Relaxed structures from a DFT study of CHCHCHCHCHC adsorbed on Si-terminated C49-TiSi2(021) (axes a < c < b)

They can include metastable forms and reference structures, such as a clean host or a free molecule. Learned potentials proposed many of the starting structures, and made any amorphous part.

A slab (C6H5Si60Ti30), relaxed in rev-vdW-DF2 with the first 50 atoms held:
101
Lattice="11.7086 0 0 -1.6479 11.592 0 0 0 25" pbc="T T F"
Si 1.822 2.099 6
Si 10.859 4.418 6
Si 8.188 6.736 6
Si 5.517 9.055 6
Si 2.845 11.373 6
Si 8.806 2.053 6.371
Si 6.135 4.371 6.371
Si 3.464 6.689 6.371
Si 0.793 9.008 6.371
Si 9.83 11.326 6.371
Ti 7.108 0.096 7.026
Ti 4.437 2.414 7.026
Ti 1.766 4.732 7.026
Ti -0.906 7.051 7.026
Ti 8.132 9.369 7.026
Ti 11.299 2.226 7.299
Ti 8.627 4.544 7.299
Ti 5.956 6.863 7.299
Ti 3.285 9.181 7.299
Ti 0.614 11.499 7.299
Si 9.6 0.269 7.954
Si 6.929 2.587 7.954
Si 4.258 4.906 7.954
Si 1.586 7.224 7.954
Si -1.085 9.543 7.954
Si 4.876 0.222 8.325
Si 2.205 2.541 8.325
Si -0.466 4.859 8.325
Si 8.571 7.177 8.325
Si 5.9 9.496 8.325
Si 0.732 0.844 9.162
Si 9.77 3.162 9.162
Si 7.098 5.481 9.162
Si 4.427 7.799 9.162
Si 1.756 10.117 9.162
Si 7.717 0.797 9.533
Si 5.045 3.115 9.533
Si 2.374 5.434 9.533
Si -0.297 7.752 9.533
Si 8.74 10.07 9.533
Ti 3.347 1.158 10.188
Ti 0.676 3.477 10.188
Ti 9.713 5.795 10.188
Ti 7.042 8.114 10.188
Ti 4.371 10.432 10.188
Ti 10.209 0.97 10.46
Ti 7.538 3.289 10.46
Ti 4.866 5.607 10.46
Ti 2.195 7.926 10.46
Ti -0.476 10.244 10.46
Si 5.84 1.36 11.122
Si 3.174 3.659 11.135
Si 0.497 5.971 11.134
Si 9.533 8.291 11.138
Si 6.89 10.602 11.117
Si 1.138 1.314 11.518
Si 10.183 3.636 11.504
Si 7.508 5.951 11.51
Si 4.815 8.233 11.48
Si 2.122 10.553 11.469
Si 8.733 1.926 12.34
Si 6.04 4.244 12.317
Si 3.346 6.557 12.322
Si 0.642 8.892 12.339
Si 9.74 11.223 12.342
Si 4.97 11.121 12.708
Si 1.258 4.158 12.811
Si 10.287 6.46 12.797
Si 7.587 8.754 12.817
Si 3.94 1.844 12.858
Ti 11.255 2.202 13.34
Ti 8.585 4.483 13.314
Ti 5.895 6.786 13.336
Ti 3.211 9.104 13.259
Ti 0.584 11.444 13.329
Ti 6.502 2.048 13.601
Ti 3.799 4.37 13.616
Ti 1.101 6.704 13.619
Ti 10.062 9.024 13.65
Ti 7.512 11.255 13.649
Si 3.116 11.563 14.207
Si 8.472 6.999 14.326
Si 5.614 9.355 14.261
Si 2.129 2.488 14.378
Si -0.553 4.772 14.355
Si 6.226 4.464 14.629
Si 3.526 6.801 14.64
Si 8.948 2.142 14.658
Si 0.841 9.146 14.658
Si 10.061 11.518 14.733
C 8.824 10.213 15.079
H 6.675 11.466 15.407
C 6.071 10.543 15.785
C 5.526 0.321 15.88
C 8.32 9.706 16.336
C 4.95 11.285 16.44
H 4.913 0.924 16.562
C 7.011 9.82 16.684
H 9.004 9.184 17.017
H 5.101 11.414 17.521
H 6.622 9.379 17.605

A slab (C6H5Si60Ti30), relaxed in rev-vdW-DF2 with the first 50 atoms held:
101
Lattice="11.7086 0 0 -1.6479 11.592 0 0 0 25" pbc="T T F"
Si 1.822 2.099 6
Si 10.859 4.418 6
Si 8.188 6.736 6
Si 5.517 9.055 6
Si 2.845 11.373 6
Si 8.806 2.053 6.371
Si 6.135 4.371 6.371
Si 3.464 6.689 6.371
Si 0.793 9.008 6.371
Si 9.83 11.326 6.371
Ti 7.108 0.096 7.026
Ti 4.437 2.414 7.026
Ti 1.766 4.732 7.026
Ti -0.906 7.051 7.026
Ti 8.132 9.369 7.026
Ti 11.299 2.226 7.299
Ti 8.627 4.544 7.299
Ti 5.956 6.863 7.299
Ti 3.285 9.181 7.299
Ti 0.614 11.499 7.299
Si 9.6 0.269 7.954
Si 6.929 2.587 7.954
Si 4.258 4.906 7.954
Si 1.586 7.224 7.954
Si -1.085 9.543 7.954
Si 4.876 0.222 8.325
Si 2.205 2.541 8.325
Si -0.466 4.859 8.325
Si 8.571 7.177 8.325
Si 5.9 9.496 8.325
Si 0.732 0.844 9.162
Si 9.77 3.162 9.162
Si 7.098 5.481 9.162
Si 4.427 7.799 9.162
Si 1.756 10.117 9.162
Si 7.717 0.797 9.533
Si 5.045 3.115 9.533
Si 2.374 5.434 9.533
Si -0.297 7.752 9.533
Si 8.74 10.07 9.533
Ti 3.347 1.158 10.188
Ti 0.676 3.477 10.188
Ti 9.713 5.795 10.188
Ti 7.042 8.114 10.188
Ti 4.371 10.432 10.188
Ti 10.209 0.97 10.46
Ti 7.538 3.289 10.46
Ti 4.866 5.607 10.46
Ti 2.195 7.926 10.46
Ti -0.476 10.244 10.46
Si 5.841 1.336 11.137
Si 3.168 3.651 11.135
Si 0.507 5.968 11.126
Si 9.556 8.285 11.12
Si 6.852 10.644 11.112
Si 1.143 1.323 11.512
Si 10.178 3.629 11.507
Si 7.49 5.911 11.5
Si 4.795 8.243 11.473
Si 2.166 10.59 11.505
Si 8.715 1.926 12.337
Si 6.031 4.232 12.347
Si 3.353 6.562 12.323
Si 0.683 8.896 12.322
Si 9.735 11.219 12.327
Si 7.584 8.822 12.65
Si 3.925 1.826 12.811
Si 1.244 4.139 12.815
Si 10.314 6.456 12.826
Si 4.949 11.096 12.832
Ti 11.237 2.181 13.342
Ti 5.888 6.779 13.304
Ti 3.212 9.123 13.333
Ti 0.579 11.44 13.327
Ti 8.59 4.483 13.375
Ti 6.462 2.025 13.596
Ti 3.774 4.362 13.593
Ti 1.119 6.681 13.61
Ti 10.152 9.037 13.593
Ti 7.531 11.259 13.669
Si 8.354 7.133 14.135
Si 5.691 9.213 14.243
Si 4.774 0.125 14.366
Si 2.118 2.444 14.364
Si -0.524 4.758 14.382
Si 3.554 6.758 14.65
Si 0.886 9.1 14.635
Si 10.01 11.51 14.635
Si 8.861 2.143 14.655
Si 6.202 4.438 14.703
C 7.369 5.834 15.076
C 6.739 10.003 15.555
C 8.735 8.286 15.707
H 9.832 8.465 15.859
C 8.026 9.62 15.911
H 6.326 10.856 16.11
C 7.618 6.209 16.483
H 8.508 10.215 16.701
C 8.283 7.34 16.807
H 7.259 5.547 17.279
H 8.472 7.622 17.847

A slab (C6H5Si60Ti30), relaxed in rev-vdW-DF2 with the first 50 atoms held:
101
Lattice="11.7086 0 0 -1.6479 11.592 0 0 0 25" pbc="T T F"
Si 1.822 2.099 6
Si 10.859 4.418 6
Si 8.188 6.736 6
Si 5.517 9.055 6
Si 2.845 11.373 6
Si 8.806 2.053 6.371
Si 6.135 4.371 6.371
Si 3.464 6.689 6.371
Si 0.793 9.008 6.371
Si 9.83 11.326 6.371
Ti 7.108 0.096 7.026
Ti 4.437 2.414 7.026
Ti 1.766 4.732 7.026
Ti -0.906 7.051 7.026
Ti 8.132 9.369 7.026
Ti 11.299 2.226 7.299
Ti 8.627 4.544 7.299
Ti 5.956 6.863 7.299
Ti 3.285 9.181 7.299
Ti 0.614 11.499 7.299
Si 9.6 0.269 7.954
Si 6.929 2.587 7.954
Si 4.258 4.906 7.954
Si 1.586 7.224 7.954
Si -1.085 9.543 7.954
Si 4.876 0.222 8.325
Si 2.205 2.541 8.325
Si -0.466 4.859 8.325
Si 8.571 7.177 8.325
Si 5.9 9.496 8.325
Si 0.732 0.844 9.162
Si 9.77 3.162 9.162
Si 7.098 5.481 9.162
Si 4.427 7.799 9.162
Si 1.756 10.117 9.162
Si 7.717 0.797 9.533
Si 5.045 3.115 9.533
Si 2.374 5.434 9.533
Si -0.297 7.752 9.533
Si 8.74 10.07 9.533
Ti 3.347 1.158 10.188
Ti 0.676 3.477 10.188
Ti 9.713 5.795 10.188
Ti 7.042 8.114 10.188
Ti 4.371 10.432 10.188
Ti 10.209 0.97 10.46
Ti 7.538 3.289 10.46
Ti 4.866 5.607 10.46
Ti 2.195 7.926 10.46
Ti -0.476 10.244 10.46
Si 5.866 1.34 11.139
Si 3.169 3.664 11.095
Si 0.5 5.972 11.148
Si 9.544 8.282 11.143
Si 6.869 10.616 11.14
Si 1.112 1.28 11.476
Si 10.164 3.633 11.51
Si 7.521 5.957 11.504
Si 4.848 8.283 11.513
Si 2.126 10.543 11.473
Si 8.666 1.948 12.333
Si 6.05 4.264 12.332
Si 3.383 6.612 12.344
Si 9.717 11.184 12.323
Si 0.7 8.832 12.351
Si 3.929 1.862 12.737
Si 1.243 4.094 12.766
Si 10.304 6.437 12.838
Si 7.64 8.792 12.808
Si 4.944 11.115 12.839
Ti 11.225 2.14 13.286
Ti 8.558 4.488 13.342
Ti 5.951 6.819 13.325
Ti 3.225 9.14 13.312
Ti 0.553 11.424 13.294
Ti 3.776 4.412 13.526
Ti 10.181 8.988 13.627
Ti 7.491 11.339 13.619
Ti 1.188 6.519 13.69
Ti 6.38 2.069 13.762
Si 2.053 2.283 14.234
Si 4.624 0.035 14.276
Si -0.587 4.675 14.34
Si 8.495 7.088 14.362
Si 5.865 9.416 14.38
Si 8.881 2.171 14.64
Si 9.934 11.418 14.64
Si 6.15 4.549 14.651
Si 3.702 7.035 14.732
Si 0.932 9.037 14.668
C 2.579 5.576 15.103
C 5.385 1.129 15.572
C 3.094 4.527 15.843
H 6.301 0.632 15.941
C 2.564 3.107 15.95
H 1.54 3.186 16.376
H 3.946 4.703 16.517
C 4.57 1.581 16.71
C 3.412 2.272 16.875
H 4.977 1.226 17.667
H 3.067 2.328 17.914

A slab (C6H5Si60Ti30), relaxed in rev-vdW-DF2 with the first 50 atoms held:
101
Lattice="11.7086 0 0 -1.6479 11.592 0 0 0 25" pbc="T T F"
Si 1.822 2.099 6
Si 10.859 4.418 6
Si 8.188 6.736 6
Si 5.517 9.055 6
Si 2.845 11.373 6
Si 8.806 2.053 6.371
Si 6.135 4.371 6.371
Si 3.464 6.689 6.371
Si 0.793 9.008 6.371
Si 9.83 11.326 6.371
Ti 7.108 0.096 7.026
Ti 4.437 2.414 7.026
Ti 1.766 4.732 7.026
Ti -0.906 7.051 7.026
Ti 8.132 9.369 7.026
Ti 11.299 2.226 7.299
Ti 8.627 4.544 7.299
Ti 5.956 6.863 7.299
Ti 3.285 9.181 7.299
Ti 0.614 11.499 7.299
Si 9.6 0.269 7.954
Si 6.929 2.587 7.954
Si 4.258 4.906 7.954
Si 1.586 7.224 7.954
Si -1.085 9.543 7.954
Si 4.876 0.222 8.325
Si 2.205 2.541 8.325
Si -0.466 4.859 8.325
Si 8.571 7.177 8.325
Si 5.9 9.496 8.325
Si 0.732 0.844 9.162
Si 9.77 3.162 9.162
Si 7.098 5.481 9.162
Si 4.427 7.799 9.162
Si 1.756 10.117 9.162
Si 7.717 0.797 9.533
Si 5.045 3.115 9.533
Si 2.374 5.434 9.533
Si -0.297 7.752 9.533
Si 8.74 10.07 9.533
Ti 3.347 1.158 10.188
Ti 0.676 3.477 10.188
Ti 9.713 5.795 10.188
Ti 7.042 8.114 10.188
Ti 4.371 10.432 10.188
Ti 10.209 0.97 10.46
Ti 7.538 3.289 10.46
Ti 4.866 5.607 10.46
Ti 2.195 7.926 10.46
Ti -0.476 10.244 10.46
Si 5.838 1.336 11.13
Si 3.173 3.656 11.134
Si 0.512 5.965 11.131
Si 9.529 8.311 11.117
Si 6.868 10.592 11.122
Si 1.134 1.353 11.509
Si 10.151 3.591 11.497
Si 7.491 5.922 11.496
Si 4.851 8.268 11.506
Si 2.185 10.625 11.525
Si 8.688 1.876 12.324
Si 6.028 4.248 12.319
Si 3.363 6.586 12.318
Si 0.734 8.957 12.333
Si 9.752 11.247 12.315
Si 10.27 6.467 12.708
Si 3.916 1.843 12.82
Si 4.965 11.1 12.795
Si 1.277 4.178 12.857
Si 7.661 8.742 12.886
Ti 8.574 4.401 13.337
Ti 3.284 9.136 13.334
Ti 0.542 11.521 13.339
Ti 11.217 2.242 13.412
Ti 5.891 6.802 13.352
Ti 1.117 6.777 13.524
Ti 10.228 9.008 13.542
Ti 7.524 11.239 13.543
Ti 6.428 2.044 13.573
Ti 3.791 4.391 13.619
Si -0.595 4.833 14.292
Si 8.417 6.874 14.273
Si 5.81 9.389 14.338
Si 4.818 0.146 14.36
Si 2.145 2.471 14.379
Si 6.242 4.431 14.641
Si 3.518 6.825 14.632
Si 9.903 11.452 14.632
Si 8.799 1.848 14.716
Si 1.076 9.386 14.711
C 9.88 3.306 15.013
C -0.051 8.037 15.306
H 0.399 6.998 15.407
C 9.37 4.314 15.835
C 10.347 8.059 15.788
C 10.257 5.513 15.942
C 9.514 6.841 15.935
H 9.915 9.003 16.142
H 8.521 4.149 16.514
H -0.767 5.447 16.814
H 8.823 6.913 16.794

A slab (C6H5Si60Ti30), relaxed in rev-vdW-DF2 with the first 50 atoms held:
101
Lattice="11.7086 0 0 -1.6479 11.592 0 0 0 25" pbc="T T F"
Si 1.822 2.099 6
Si 10.859 4.418 6
Si 8.188 6.736 6
Si 5.517 9.055 6
Si 2.845 11.373 6
Si 8.806 2.053 6.371
Si 6.135 4.371 6.371
Si 3.464 6.689 6.371
Si 0.793 9.008 6.371
Si 9.83 11.326 6.371
Ti 7.108 0.096 7.026
Ti 4.437 2.414 7.026
Ti 1.766 4.732 7.026
Ti -0.906 7.051 7.026
Ti 8.132 9.369 7.026
Ti 11.299 2.226 7.299
Ti 8.627 4.544 7.299
Ti 5.956 6.863 7.299
Ti 3.285 9.181 7.299
Ti 0.614 11.499 7.299
Si 9.6 0.269 7.954
Si 6.929 2.587 7.954
Si 4.258 4.906 7.954
Si 1.586 7.224 7.954
Si -1.085 9.543 7.954
Si 4.876 0.222 8.325
Si 2.205 2.541 8.325
Si -0.466 4.859 8.325
Si 8.571 7.177 8.325
Si 5.9 9.496 8.325
Si 0.732 0.844 9.162
Si 9.77 3.162 9.162
Si 7.098 5.481 9.162
Si 4.427 7.799 9.162
Si 1.756 10.117 9.162
Si 7.717 0.797 9.533
Si 5.045 3.115 9.533
Si 2.374 5.434 9.533
Si -0.297 7.752 9.533
Si 8.74 10.07 9.533
Ti 3.347 1.158 10.188
Ti 0.676 3.477 10.188
Ti 9.713 5.795 10.188
Ti 7.042 8.114 10.188
Ti 4.371 10.432 10.188
Ti 10.209 0.97 10.46
Ti 7.538 3.289 10.46
Ti 4.866 5.607 10.46
Ti 2.195 7.926 10.46
Ti -0.476 10.244 10.46
Si 5.848 1.33 11.138
Si 3.179 3.658 11.132
Si 0.511 5.971 11.148
Si 9.542 8.293 11.111
Si 6.862 10.614 11.138
Si 1.157 1.319 11.505
Si 10.135 3.584 11.472
Si 7.477 5.909 11.475
Si 4.823 8.27 11.507
Si 2.176 10.591 11.5
Si 6.024 4.23 12.327
Si 3.332 6.577 12.327
Si 0.697 8.903 12.319
Si 9.746 11.246 12.338
Si 8.714 1.88 12.354
Si 7.593 8.796 12.715
Si 3.953 1.835 12.804
Si 1.28 4.146 12.822
Si 10.312 6.497 12.791
Si 4.955 11.087 12.819
Ti 11.258 2.162 13.299
Ti 8.569 4.469 13.31
Ti 5.891 6.785 13.304
Ti 3.225 9.132 13.331
Ti 0.613 11.464 13.323
Ti 10.131 9.072 13.524
Ti 6.489 2.037 13.628
Ti 3.799 4.378 13.607
Ti 1.067 6.724 13.682
Ti 7.544 11.175 13.695
Si 11.028 4.549 14.244
Si 8.385 6.989 14.193
Si 5.766 9.341 14.322
Si 4.807 0.134 14.358
Si 2.186 2.454 14.379
Si 6.237 4.473 14.643
Si 3.541 6.804 14.634
Si 0.844 9.208 14.625
Si -0.004 0.056 14.733
Si 8.964 2.091 14.67
C 8.908 10.237 15.126
C -0.062 5.56 15.658
C 9.347 9.129 15.847
H 0.968 5.456 16.031
C 8.652 7.834 16.017
C -0.86 6.546 16.22
C 9.411 6.599 16.162
H 8.867 5.683 16.42
H 7.639 7.863 16.443
H 10.281 9.217 16.425
H -0.368 7.346 16.789
